Relaxed structures: P-6m2 WN(10-10) on Pbcn W2C(101)

10 cells of WN(10-10) on 2 of W2C(101), with [0001] along [010]; the film is strained by +5.0% and −1.5% in the plane and −1.0% along its normal. The learned potential PET-MAD placed the film on the substrate, for up to three pairs of terminations. DFT then relaxed up to 6 Å on each side of the interface, with the rest of the substrate held and the rest of the film rigid, and the same atoms of each slab alone.

The interface (28 C, 50 N and 106 W atoms), relaxed in r2SCAN+rVV10:
184
Lattice="6.063 0 0 0 14.0163 0 0 0 38.4" pbc="T T F"
C 2.153 1.504 7.673
C 2.153 8.512 7.673
W 3.8 2.775 7.821
W 3.8 9.783 7.821
W 0.66 2.984 7.901
C 0.709 5.002 7.895
W 0.66 9.992 7.901
C 0.709 12.01 7.895
W 0.856 6.998 8.332
W 0.856 14.007 8.332
W 3.634 0.186 8.448
W 3.634 7.194 8.448
W 2.312 4.924 9.318
W 2.312 11.932 9.318
W 5.313 4.869 9.458
W 5.313 11.877 9.458
C 3.771 3.426 9.713
C 5.327 6.933 9.693
C 3.771 10.434 9.713
C 5.327 13.941 9.693
W 5.353 2.012 9.947
W 5.353 9.02 9.947
W 2.248 1.967 9.993
W 2.248 8.975 9.993
W 3.778 6.793 11.148
W 3.778 13.801 11.148
W 0.76 6.766 11.187
W 0.76 13.774 11.187
C 2.295 5.332 11.414
C 2.295 12.34 11.414
C 0.743 1.848 11.478
C 0.743 8.856 11.478
W 0.746 3.945 11.703
W 0.746 10.954 11.703
W 3.785 3.887 11.751
W 3.785 10.895 11.751
W 2.287 1.732 12.89
W 5.318 1.69 12.938
W 2.287 8.741 12.89
W 5.318 8.698 12.938
C 3.766 0.271 13.197
C 5.329 3.775 13.197
C 3.766 7.279 13.197
C 5.329 10.784 13.197
W 2.287 5.818 13.503
W 5.318 5.861 13.456
W 2.287 12.826 13.503
W 5.318 12.869 13.456
W 3.725 3.655 14.576
W 3.756 10.652 14.605
W 0.728 3.589 14.67
W 0.742 10.598 14.674
C 0.738 5.682 14.92
C 0.723 12.697 14.948
C 2.279 2.15 14.98
C 2.291 9.184 14.985
W 0.684 0.778 15.236
W 0.731 7.774 15.179
W 3.777 0.669 15.297
W 3.782 7.72 15.264
W 2.346 12.529 16.256
W 5.312 5.536 16.388
W 2.284 5.568 16.354
W 5.383 12.582 16.535
C 3.772 4.089 16.561
C 5.341 7.596 16.746
C 3.833 11.133 16.656
C 5.318 0.571 16.898
W 5.305 2.648 16.895
W 5.357 9.699 16.86
W 2.355 2.583 17.013
W 2.384 9.624 17.033
C 0.737 2.609 18.242
W 3.807 7.362 18.186
W 0.75 7.528 18.244
C 0.738 9.585 18.217
C 2.274 13.109 18.167
C 2.281 6.027 18.431
W 3.755 0.523 18.467
W 0.769 0.577 18.546
W 0.751 4.577 18.481
W 3.852 4.598 18.596
W 0.816 11.599 18.652
W 3.733 11.665 18.693
N 3.76 1.817 20.248
W 5.321 6.217 20.334
N 3.71 7.635 20.305
N 0.748 13.142 20.264
N 3.828 13.147 20.296
N 0.822 1.766 20.381
N 0.883 7.618 20.35
N 3.806 10.425 20.366
N 0.874 4.705 20.516
N 0.779 10.439 20.46
N 3.613 4.77 20.571
W 5.24 3.624 20.947
W 5.312 0.581 21.035
W 5.32 8.892 21.047
W 2.303 0.513 21.076
W 2.274 3.28 21.122
W 2.307 8.995 21.142
W 5.322 11.741 21.099
W 2.291 11.752 21.136
W 2.247 6.182 21.23
N 0.729 0.5 22.727
N 3.832 0.54 22.724
N 3.892 3.306 22.706
N 0.675 8.937 22.71
N 3.941 8.99 22.702
N 3.834 11.757 22.746
N 0.893 3.278 22.751
N 0.833 6.134 22.786
N 3.68 6.174 22.791
N 0.744 11.78 22.766
W 2.402 1.944 23.507
W 5.42 1.937 23.477
W 2.271 4.727 23.535
W 5.3 4.743 23.466
W 5.265 7.532 23.465
W 2.219 7.566 23.5
W 2.379 10.304 23.456
W 5.388 10.38 23.506
W 2.24 13.155 23.496
W 5.276 13.168 23.451
N 0.778 1.943 25.133
N 3.81 1.943 25.133
N 0.778 4.746 25.133
N 3.81 4.746 25.133
N 0.778 7.55 25.133
N 3.81 7.55 25.133
N 0.778 10.353 25.133
N 3.81 10.353 25.133
N 0.778 13.156 25.133
N 3.81 13.156 25.133
W 2.294 0.541 25.946
W 5.326 0.541 25.946
W 2.294 3.345 25.946
W 5.326 3.345 25.946
W 2.294 6.148 25.946
W 5.326 6.148 25.946
W 2.294 8.951 25.946
W 5.326 8.951 25.946
W 2.294 11.755 25.946
W 5.326 11.755 25.946
N 0.784 0.54 27.559
N 3.816 0.54 27.559
N 0.784 3.344 27.559
N 3.816 3.344 27.559
N 0.784 6.147 27.559
N 3.816 6.147 27.559
N 0.784 8.95 27.559
N 3.816 8.95 27.559
N 0.784 11.754 27.559
N 3.816 11.754 27.559
W 2.312 1.942 28.399
W 5.343 1.942 28.399
W 2.312 4.745 28.399
W 5.343 4.745 28.399
W 2.312 7.548 28.399
W 5.343 7.548 28.399
W 2.312 10.352 28.399
W 5.343 10.352 28.399
W 2.312 13.155 28.399
W 5.343 13.155 28.399
N 0.786 1.942 30.044
N 3.817 1.942 30.044
N 0.786 4.745 30.044
N 3.817 4.745 30.044
N 0.786 7.548 30.044
N 3.817 7.548 30.044
N 0.786 10.352 30.044
N 3.817 10.352 30.044
N 0.786 13.155 30.044
N 3.817 13.155 30.044
W 2.295 0.539 30.721
W 5.327 0.539 30.721
W 2.295 3.342 30.721
W 5.327 3.342 30.721
W 2.295 6.146 30.721
W 5.327 6.146 30.721
W 2.295 8.949 30.721
W 5.327 8.949 30.721
W 2.295 11.752 30.721
W 5.327 11.752 30.721

The strained slab of P-6m2 WN(10-10) alone (50 N and 50 W atoms), relaxed in r2SCAN+rVV10:
100
Lattice="6.063 0 0 0 14.0163 0 0 0 24" pbc="T T F"
N 0.75 1.978 6.826
N 3.781 1.978 6.826
N 0.75 4.782 6.826
N 3.782 4.782 6.826
N 0.749 7.585 6.826
N 3.781 7.585 6.826
N 0.749 10.388 6.826
N 3.781 10.388 6.826
N 0.75 13.191 6.826
N 3.781 13.191 6.826
W 2.265 0.577 7.522
W 5.296 0.577 7.522
W 2.265 3.38 7.522
W 5.297 3.38 7.522
W 2.265 6.184 7.522
W 5.297 6.183 7.522
W 2.265 8.987 7.522
W 5.296 8.986 7.522
W 2.265 11.79 7.522
W 5.296 11.79 7.522
N 0.753 0.577 9.172
N 3.784 0.577 9.172
N 0.753 3.38 9.172
N 3.786 3.38 9.172
N 0.751 6.183 9.172
N 3.784 6.183 9.172
N 0.752 8.986 9.172
N 3.783 8.986 9.172
N 0.752 11.79 9.172
N 3.783 11.79 9.172
W 2.272 1.979 9.912
W 5.304 1.978 9.912
W 2.269 4.782 9.911
W 5.301 4.782 9.912
W 2.265 7.585 9.912
W 5.297 7.585 9.912
W 2.267 10.388 9.912
W 5.299 10.388 9.912
W 2.265 13.191 9.912
W 5.297 13.191 9.912
N 0.745 1.978 11.565
N 3.776 1.978 11.565
N 0.745 4.782 11.565
N 3.776 4.782 11.565
N 0.745 7.585 11.565
N 3.776 7.585 11.565
N 0.745 10.388 11.565
N 3.776 10.388 11.565
N 0.745 13.192 11.565
N 3.776 13.192 11.565
W 2.26 0.577 12.378
W 5.292 0.577 12.378
W 2.26 3.38 12.378
W 5.292 3.38 12.378
W 2.26 6.183 12.378
W 5.292 6.183 12.378
W 2.26 8.987 12.378
W 5.292 8.987 12.378
W 2.26 11.79 12.378
W 5.292 11.79 12.378
N 0.751 0.576 13.991
N 3.782 0.576 13.991
N 0.751 3.379 13.991
N 3.782 3.379 13.991
N 0.751 6.182 13.991
N 3.782 6.182 13.991
N 0.751 8.986 13.991
N 3.782 8.986 13.991
N 0.751 11.789 13.991
N 3.782 11.789 13.991
W 2.278 1.977 14.831
W 5.309 1.977 14.831
W 2.278 4.78 14.831
W 5.309 4.78 14.831
W 2.278 7.584 14.831
W 5.309 7.584 14.831
W 2.278 10.387 14.831
W 5.309 10.387 14.831
W 2.278 13.19 14.831
W 5.309 13.19 14.831
N 0.752 1.977 16.477
N 3.784 1.977 16.477
N 0.752 4.78 16.477
N 3.784 4.78 16.477
N 0.752 7.584 16.477
N 3.784 7.584 16.477
N 0.752 10.387 16.477
N 3.784 10.387 16.477
N 0.752 13.19 16.477
N 3.784 13.19 16.477
W 2.261 0.574 17.153
W 5.293 0.574 17.153
W 2.261 3.378 17.153
W 5.293 3.378 17.153
W 2.261 6.181 17.153
W 5.293 6.181 17.153
W 2.261 8.984 17.153
W 5.293 8.984 17.153
W 2.261 11.787 17.153
W 5.293 11.787 17.153

The interface (28 C, 50 N and 106 W atoms), relaxed in r2SCAN+rVV10:
184
Lattice="6.063 0 0 0 14.0163 0 0 0 38.4" pbc="T T F"
C 2.151 1.391 7.499
C 2.151 8.399 7.499
W 0.808 2.894 7.714
C 0.673 4.933 7.651
W 0.808 9.902 7.714
C 0.673 11.941 7.651
W 0.758 6.919 8.052
W 0.758 13.927 8.052
W 3.597 0.171 8.206
W 3.597 7.179 8.206
W 2.331 4.923 9.109
W 2.331 11.931 9.109
W 5.308 4.829 9.238
W 5.308 11.837 9.238
C 3.792 3.446 9.308
C 3.792 10.454 9.308
C 5.316 6.939 9.439
C 5.316 13.947 9.439
W 5.318 2.058 9.622
W 5.318 9.066 9.622
W 2.308 2.037 9.653
W 2.308 9.045 9.653
W 0.769 6.781 10.917
W 3.797 6.783 10.869
W 0.769 13.789 10.917
W 3.797 13.791 10.869
C 0.747 1.851 11.149
C 0.747 8.859 11.149
C 2.289 5.332 11.158
C 2.289 12.34 11.158
W 0.733 3.931 11.422
W 0.733 10.939 11.422
W 3.775 3.883 11.489
W 3.775 10.891 11.489
W 2.287 1.732 12.607
W 2.287 8.741 12.607
W 5.318 1.69 12.655
W 5.318 8.698 12.655
C 3.766 0.271 12.914
C 5.329 3.775 12.914
C 3.766 7.279 12.914
C 5.329 10.784 12.914
W 2.287 5.818 13.22
W 5.318 5.861 13.173
W 2.287 12.826 13.22
W 5.318 12.869 13.173
W 3.772 10.674 14.338
W 0.751 3.595 14.381
W 3.818 3.641 14.373
W 0.718 10.628 14.406
C 2.313 2.146 14.598
C 0.735 5.684 14.649
C 2.294 9.183 14.598
C 0.737 12.72 14.677
W 0.733 7.769 14.894
W 3.819 0.723 15.022
W 0.7 0.784 14.963
W 3.786 7.735 14.974
W 2.278 5.501 16.073
W 5.369 5.487 16.18
W 5.33 12.535 16.168
W 2.261 12.603 16.183
C 5.322 7.616 16.375
C 3.776 11.158 16.379
C 3.84 4.109 16.488
C 5.38 0.613 16.581
W 2.279 2.724 16.571
W 2.259 9.715 16.576
W 5.315 9.735 16.701
W 5.366 2.732 16.913
W 0.8 7.431 17.73
W 3.723 7.391 17.717
W 3.863 0.279 18.007
W 0.77 0.454 18.136
C 2.266 5.964 18.105
C 0.709 9.486 18.111
C 0.971 2.542 18.189
C 2.252 12.968 18.276
W 0.725 11.523 18.431
W 3.767 11.547 18.519
W 3.917 4.782 18.641
W 0.826 4.598 18.703
W 2.936 2.396 19.056
W 2.53 9.179 19.102
W 5.226 13.168 20.222
N 3.696 0.768 20.278
N 0.676 0.575 20.356
N 4.073 3.579 20.398
N 3.945 6.173 20.397
N 0.905 6.011 20.458
N 0.78 11.725 20.518
N 0.685 3.444 20.594
N 1.126 8.845 20.637
N 3.549 11.883 20.614
N 3.815 9.036 20.706
W 5.503 7.68 21.09
W 5.232 1.99 21.238
W 2.428 4.682 21.167
W 5.404 4.866 21.224
W 5.139 10.679 21.182
W 2.442 7.464 21.299
W 2.004 1.877 21.395
W 2.224 10.378 21.439
W 2.111 13.202 21.427
N 3.701 1.975 22.834
N 0.462 1.982 22.945
N 3.698 4.765 22.915
N 0.668 7.567 22.87
N 0.593 10.394 22.89
N 0.448 4.803 23.006
N 3.695 10.379 22.983
N 0.662 13.191 22.959
N 3.599 13.207 22.96
N 3.465 7.519 23.057
W 5.132 0.557 23.646
W 2.155 3.38 23.609
W 5.244 8.92 23.589
W 2.139 0.538 23.749
W 5.156 3.374 23.71
W 2.047 6.108 23.724
W 5.09 6.257 23.66
W 2.141 11.817 23.746
W 5.175 11.803 23.673
W 2.182 9.006 23.796
N 0.635 0.574 25.333
N 3.666 0.574 25.333
N 0.635 3.377 25.333
N 3.666 3.377 25.333
N 0.635 6.181 25.333
N 3.666 6.181 25.333
N 0.635 8.984 25.333
N 3.666 8.984 25.333
N 0.635 11.787 25.333
N 3.666 11.787 25.333
W 2.15 1.976 26.146
W 5.182 1.976 26.146
W 2.15 4.779 26.146
W 5.182 4.779 26.146
W 2.15 7.582 26.146
W 5.182 7.582 26.146
W 2.15 10.386 26.146
W 5.182 10.386 26.146
W 2.15 13.189 26.146
W 5.182 13.189 26.146
N 0.641 1.975 27.759
N 3.672 1.975 27.759
N 0.641 4.778 27.759
N 3.672 4.778 27.759
N 0.641 7.581 27.759
N 3.672 7.581 27.759
N 0.641 10.384 27.759
N 3.672 10.384 27.759
N 0.641 13.188 27.759
N 3.672 13.188 27.759
W 2.168 0.573 28.599
W 5.199 0.573 28.599
W 2.168 3.376 28.599
W 5.199 3.376 28.599
W 2.168 6.179 28.599
W 5.199 6.179 28.599
W 2.168 8.983 28.599
W 5.199 8.983 28.599
W 2.168 11.786 28.599
W 5.199 11.786 28.599
N 0.642 0.573 30.244
N 3.674 0.573 30.244
N 0.642 3.376 30.244
N 3.674 3.376 30.244
N 0.642 6.179 30.244
N 3.674 6.179 30.244
N 0.642 8.982 30.244
N 3.674 8.982 30.244
N 0.642 11.786 30.244
N 3.674 11.786 30.244
W 2.151 1.973 30.921
W 5.183 1.973 30.921
W 2.151 4.776 30.921
W 5.183 4.776 30.921
W 2.151 7.58 30.921
W 5.183 7.58 30.921
W 2.151 10.383 30.921
W 5.183 10.383 30.921
W 2.151 13.186 30.921
W 5.183 13.186 30.921

The interface (28 C, 50 N and 106 W atoms), relaxed in r2SCAN+rVV10:
184
Lattice="6.063 0 0 0 14.0163 0 0 0 38.4" pbc="T T F"
W 2.565 5.11 7.359
W 2.565 12.118 7.359
C 2.232 1.536 8.151
W 3.74 2.931 8.163
C 0.724 5.04 8.197
C 2.232 8.544 8.151
W 3.74 9.939 8.163
C 0.724 12.048 8.197
W 0.682 2.938 8.262
W 0.682 9.946 8.262
W 3.622 0.082 8.741
W 3.622 7.09 8.741
W 0.874 0.052 8.758
W 0.874 7.06 8.758
W 5.388 4.824 9.786
W 5.388 11.832 9.786
W 2.29 4.843 9.85
W 2.29 11.851 9.85
C 3.818 3.395 10.13
C 5.292 6.902 10.062
C 3.818 10.403 10.13
C 5.292 13.91 10.062
W 5.374 1.988 10.342
W 5.374 8.996 10.342
W 2.283 1.952 10.431
W 2.283 8.96 10.431
W 3.779 6.801 11.545
W 3.779 13.809 11.545
W 0.74 6.759 11.578
W 0.74 13.767 11.578
C 0.743 1.841 11.88
C 2.298 5.354 11.896
C 0.743 8.849 11.88
C 2.298 12.362 11.896
W 0.746 3.939 12.126
W 0.746 10.947 12.126
W 3.793 3.882 12.169
W 3.793 10.89 12.169
W 2.287 1.732 13.307
W 2.287 8.741 13.307
W 5.318 1.69 13.355
W 5.318 8.698 13.355
C 3.766 0.271 13.614
C 5.329 3.775 13.614
C 3.766 7.279 13.614
C 5.329 10.784 13.614
W 2.265 5.85 13.9
W 5.325 5.87 13.879
W 2.279 12.828 13.917
W 5.324 12.863 13.867
W 3.765 3.629 15.029
W 3.719 10.669 15.038
W 0.734 3.612 15.093
W 0.702 10.614 15.109
C 2.294 2.176 15.385
C 0.729 5.696 15.397
C 2.264 9.178 15.4
C 0.728 12.697 15.376
W 3.822 0.72 15.639
W 0.739 0.776 15.582
W 0.693 7.79 15.634
W 3.771 7.699 15.707
W 2.413 5.515 16.684
W 5.255 12.516 16.826
W 2.335 12.555 16.799
W 5.301 5.53 16.899
C 5.33 0.585 17.147
W 5.38 2.707 17.219
C 3.833 4.089 17.211
W 5.273 9.665 17.239
C 3.772 11.104 17.188
C 5.249 7.568 17.274
W 2.462 2.559 17.416
W 2.337 9.639 17.421
W 3.764 0.491 18.538
C 2.11 6.166 18.542
W 0.681 0.629 18.647
C 0.807 2.666 18.573
C 0.672 9.674 18.613
C 2.23 13.118 18.746
W 3.6 7.515 18.805
W 0.717 11.617 18.825
W 0.596 7.635 18.864
W 0.756 4.687 18.987
N 3.8 0.664 20.611
N 0.548 6.164 20.578
N 3.642 6.266 20.622
N 3.67 8.895 20.562
N 0.642 0.664 20.698
N 3.668 3.39 20.729
N 0.574 3.519 20.745
N 0.546 8.811 20.7
N 3.946 11.777 20.675
W 2.337 13.13 20.716
N 0.619 11.763 20.825
W 2.406 10.625 21.261
W 2.224 1.979 21.419
W 5.206 2.042 21.397
W 2.155 4.792 21.411
W 5.102 4.784 21.384
W 2.134 7.619 21.405
W 5.121 7.577 21.359
W 5.245 10.357 21.386
W 5.26 13.221 21.43
N 0.653 1.996 23.011
N 0.636 4.824 23.019
N 0.623 7.563 23.039
N 3.608 7.611 23.046
N 3.681 10.406 23.009
N 3.756 13.215 23.038
N 3.599 1.986 23.056
N 3.663 4.802 23.074
N 0.396 10.333 23.072
N 0.534 13.199 23.071
W 2.015 9.05 23.726
W 2.116 11.742 23.712
W 2.152 0.607 23.81
W 5.191 0.602 23.793
W 2.076 3.406 23.763
W 5.105 3.372 23.777
W 2.193 6.195 23.799
W 5.235 6.189 23.788
W 5.059 8.977 23.83
W 5.153 11.813 23.835
N 0.641 0.594 25.428
N 3.672 0.594 25.428
N 0.641 3.397 25.428
N 3.672 3.397 25.428
N 0.641 6.201 25.428
N 3.672 6.201 25.428
N 0.641 9.004 25.428
N 3.672 9.004 25.428
N 0.641 11.807 25.428
N 3.672 11.807 25.428
W 2.157 1.996 26.241
W 5.188 1.996 26.241
W 2.157 4.799 26.241
W 5.188 4.799 26.241
W 2.157 7.602 26.241
W 5.188 7.602 26.241
W 2.157 10.406 26.241
W 5.188 10.406 26.241
W 2.157 13.209 26.241
W 5.188 13.209 26.241
N 0.647 1.995 27.854
N 3.679 1.995 27.854
N 0.647 4.798 27.854
N 3.679 4.798 27.854
N 0.647 7.601 27.854
N 3.679 7.601 27.854
N 0.647 10.405 27.854
N 3.679 10.405 27.854
N 0.647 13.208 27.854
N 3.679 13.208 27.854
W 2.174 0.593 28.695
W 5.206 0.593 28.695
W 2.174 3.396 28.695
W 5.206 3.396 28.695
W 2.174 6.199 28.695
W 5.206 6.199 28.695
W 2.174 9.003 28.695
W 5.206 9.003 28.695
W 2.174 11.806 28.695
W 5.206 11.806 28.695
N 0.648 0.593 30.34
N 3.68 0.593 30.34
N 0.648 3.396 30.34
N 3.68 3.396 30.34
N 0.648 6.199 30.34
N 3.68 6.199 30.34
N 0.648 9.003 30.34
N 3.68 9.003 30.34
N 0.648 11.806 30.34
N 3.68 11.806 30.34
W 2.158 1.993 31.017
W 5.189 1.993 31.017
W 2.158 4.797 31.017
W 5.189 4.797 31.017
W 2.158 7.6 31.017
W 5.189 7.6 31.017
W 2.158 10.403 31.017
W 5.189 10.403 31.017
W 2.158 13.206 31.017
W 5.189 13.206 31.017
